Relaxed structures from a DFT study of SiMe3Cl adsorbed on 4H-SiC(0001), with one H on each top Si atom

They can include metastable forms and reference structures, such as a clean host or a free molecule. Learned potentials proposed many of the starting structures, and made any amorphous part.

A slab (C51ClH33Si49), relaxed in r2SCAN+rVV10 with the first 36 atoms held:
134
Lattice="10.6518 0 0 -5.3259 9.2248 0 0 0 32" pbc="T T F"
H 0 0 5
H 5.326 0 5
H 2.663 1.537 5
H 7.989 1.537 5
H 0 3.075 5
H 5.326 3.075 5
H -2.663 4.612 5
H 2.663 4.612 5
H 0 6.15 5
H 5.326 6.15 5
H -2.663 7.687 5
H 2.663 7.687 5
C 0 0 6.098
C 5.326 0 6.098
C 2.663 1.537 6.098
C 7.989 1.537 6.098
C 0 3.075 6.098
C 5.326 3.075 6.098
C -2.663 4.612 6.098
C 2.663 4.612 6.098
C 0 6.15 6.098
C 5.326 6.15 6.098
C -2.663 7.687 6.098
C 2.663 7.687 6.098
Si 3.551 0 6.729
Si 8.877 0 6.729
Si 0.888 1.537 6.729
Si 6.213 1.537 6.729
Si -1.775 3.075 6.729
Si 3.551 3.075 6.729
Si 0.888 4.612 6.729
Si 6.213 4.612 6.729
Si -1.775 6.15 6.729
Si 3.551 6.15 6.729
Si -4.438 7.687 6.729
Si 0.888 7.687 6.729
C 3.551 0 8.617
C 8.877 0 8.617
C 0.888 1.537 8.617
C 6.214 1.537 8.617
C -1.775 3.075 8.617
C 3.551 3.075 8.617
C 0.888 4.612 8.617
C 6.214 4.612 8.617
C -1.775 6.15 8.617
C 3.551 6.15 8.617
C -4.438 7.687 8.617
C 0.888 7.687 8.617
Si 0 0 9.246
Si 5.326 0 9.246
Si 2.663 1.537 9.246
Si 7.989 1.537 9.246
Si 0 3.075 9.246
Si 5.326 3.075 9.246
Si -2.663 4.612 9.246
Si 2.663 4.612 9.246
Si 0 6.15 9.246
Si 5.326 6.15 9.246
Si -2.663 7.687 9.246
Si 2.663 7.687 9.246
C 0 0 11.129
C 5.326 0 11.129
C 2.663 1.537 11.129
C 7.989 1.538 11.129
C 0 3.075 11.129
C 5.326 3.075 11.129
C -2.663 4.612 11.129
C 2.663 4.612 11.13
C 0 6.15 11.129
C 5.326 6.15 11.129
C -2.663 7.687 11.129
C 2.663 7.687 11.13
Si 1.775 0 11.764
Si 7.102 0 11.763
Si -0.887 1.538 11.764
Si 4.438 1.538 11.763
Si 1.775 3.075 11.764
Si 7.101 3.075 11.764
Si -0.887 4.612 11.764
Si 4.438 4.612 11.764
Si -3.551 6.15 11.764
Si 1.776 6.149 11.765
Si -0.887 7.687 11.763
Si 4.439 7.687 11.764
C 1.775 0 13.656
C 7.101 0 13.655
C -0.887 1.538 13.656
C 4.438 1.538 13.655
C 1.775 3.074 13.656
C 7.101 3.075 13.656
C -0.888 4.612 13.656
C 4.439 4.612 13.656
C -3.551 6.15 13.656
C 1.776 6.149 13.657
C -0.888 7.687 13.655
C 4.439 7.687 13.656
Si -0.001 0 14.273
Si 5.326 0 14.267
Si 2.663 1.538 14.273
Si 7.989 1.538 14.27
Si 0.001 3.075 14.274
Si 5.326 3.075 14.273
Si -2.662 4.613 14.273
Si 2.664 4.612 14.277
Si 0 6.149 14.274
Si 5.325 6.15 14.274
Si -2.664 7.687 14.27
Si 2.663 7.687 14.274
H 5.325 0.003 15.759
H 10.65 0 15.764
H 2.665 1.535 15.764
H 7.99 1.541 15.761
H 0 3.076 15.765
H 5.327 3.072 15.764
H -2.662 4.613 15.764
H 2.667 4.606 15.764
H -0.003 6.149 15.763
H 5.325 6.15 15.765
H -2.666 7.688 15.761
H 2.665 7.689 15.763
H 7.109 0.027 17.533
H -0.894 7.703 17.539
Cl 1.87 6.015 18.413
C -0.85 7.65 18.628
C 1.812 9.189 18.622
H -1.359 6.736 18.939
H 2.859 9.175 18.929
H 6.678 0.872 19.021
H -1.406 8.502 19.027
Si 0.909 7.68 19.224
C 1.007 7.519 21.074
H 0.515 6.606 21.415
H 2.045 7.49 21.411
H 0.518 8.368 21.557

A slab (C51ClH33Si49), relaxed in r2SCAN+rVV10 with the first 36 atoms held:
134
Lattice="10.6518 0 0 -5.3259 9.2248 0 0 0 32" pbc="T T F"
H 0 0 5
H 5.326 0 5
H 2.663 1.537 5
H 7.989 1.537 5
H 0 3.075 5
H 5.326 3.075 5
H -2.663 4.612 5
H 2.663 4.612 5
H 0 6.15 5
H 5.326 6.15 5
H -2.663 7.687 5
H 2.663 7.687 5
C 0 0 6.098
C 5.326 0 6.098
C 2.663 1.537 6.098
C 7.989 1.537 6.098
C 0 3.075 6.098
C 5.326 3.075 6.098
C -2.663 4.612 6.098
C 2.663 4.612 6.098
C 0 6.15 6.098
C 5.326 6.15 6.098
C -2.663 7.687 6.098
C 2.663 7.687 6.098
Si 3.551 0 6.729
Si 8.877 0 6.729
Si 0.888 1.537 6.729
Si 6.213 1.537 6.729
Si -1.775 3.075 6.729
Si 3.551 3.075 6.729
Si 0.888 4.612 6.729
Si 6.213 4.612 6.729
Si -1.775 6.15 6.729
Si 3.551 6.15 6.729
Si -4.438 7.687 6.729
Si 0.888 7.687 6.729
C 3.551 0 8.617
C 8.877 0 8.617
C 0.888 1.537 8.617
C 6.214 1.537 8.617
C -1.775 3.075 8.617
C 3.551 3.075 8.617
C 0.888 4.612 8.617
C 6.214 4.612 8.617
C -1.775 6.15 8.617
C 3.551 6.15 8.617
C -4.438 7.687 8.617
C 0.888 7.687 8.617
Si 0.001 0 9.246
Si 5.327 0 9.246
Si 2.663 1.537 9.246
Si 7.989 1.537 9.246
Si 0.001 3.075 9.246
Si 5.326 3.075 9.246
Si -2.662 4.612 9.246
Si 2.663 4.612 9.246
Si 0.001 6.149 9.246
Si 5.327 6.15 9.246
Si -2.662 7.687 9.246
Si 2.664 7.687 9.246
C 0.001 0 11.129
C 5.327 0 11.129
C 2.664 1.537 11.129
C 7.99 1.537 11.129
C 0.001 3.075 11.129
C 5.327 3.075 11.129
C -2.662 4.612 11.13
C 2.664 4.612 11.129
C 0.001 6.149 11.129
C 5.327 6.15 11.129
C -2.662 7.687 11.129
C 2.664 7.687 11.129
Si 1.776 0 11.764
Si 7.102 0 11.764
Si -0.887 1.537 11.764
Si 4.439 1.537 11.764
Si 1.776 3.075 11.764
Si 7.102 3.075 11.763
Si -0.886 4.612 11.765
Si 4.439 4.612 11.763
Si -3.55 6.15 11.763
Si 1.776 6.149 11.764
Si -0.887 7.687 11.764
Si 4.439 7.687 11.764
C 1.776 0 13.656
C 7.102 0 13.656
C -0.886 1.537 13.655
C 4.439 1.537 13.656
C 1.777 3.075 13.656
C 7.102 3.074 13.656
C -0.886 4.612 13.657
C 4.439 4.612 13.655
C 1.776 6.15 13.656
C -3.549 6.15 13.656
C -0.886 7.688 13.655
C 4.439 7.687 13.656
Si 0.001 0 14.273
Si 5.327 0 14.273
Si 2.664 1.538 14.273
Si 7.991 1.537 14.272
Si 0.001 3.074 14.277
Si 5.327 3.075 14.27
Si -2.661 4.612 14.271
Si 2.663 4.612 14.274
Si 5.327 6.149 14.27
Si 0.001 6.15 14.277
Si -2.661 7.688 14.271
Si 2.664 7.686 14.273
H 5.327 0.002 15.764
H 2.665 1.537 15.764
H 7.993 1.536 15.762
H 0.002 3.068 15.765
H 5.324 3.076 15.761
H -2.663 4.612 15.761
H 2.665 4.612 15.764
H 5.325 6.147 15.761
H 0.001 6.155 15.765
H -2.659 7.69 15.762
H 2.665 7.687 15.764
H -5.325 9.223 15.764
H 7.025 3.092 17.574
H -3.523 6.182 17.595
Cl -0.727 4.533 18.439
C 7.1 3.091 18.663
C -3.445 6.164 18.683
H 7.608 2.172 18.963
H -2.872 7.041 18.993
H 6.085 3.068 19.069
H 6.198 6.254 19.094
Si -2.641 4.594 19.266
C -2.435 4.575 21.114
H -1.917 3.672 21.442
H -1.857 5.437 21.454
H 7.242 4.605 21.608
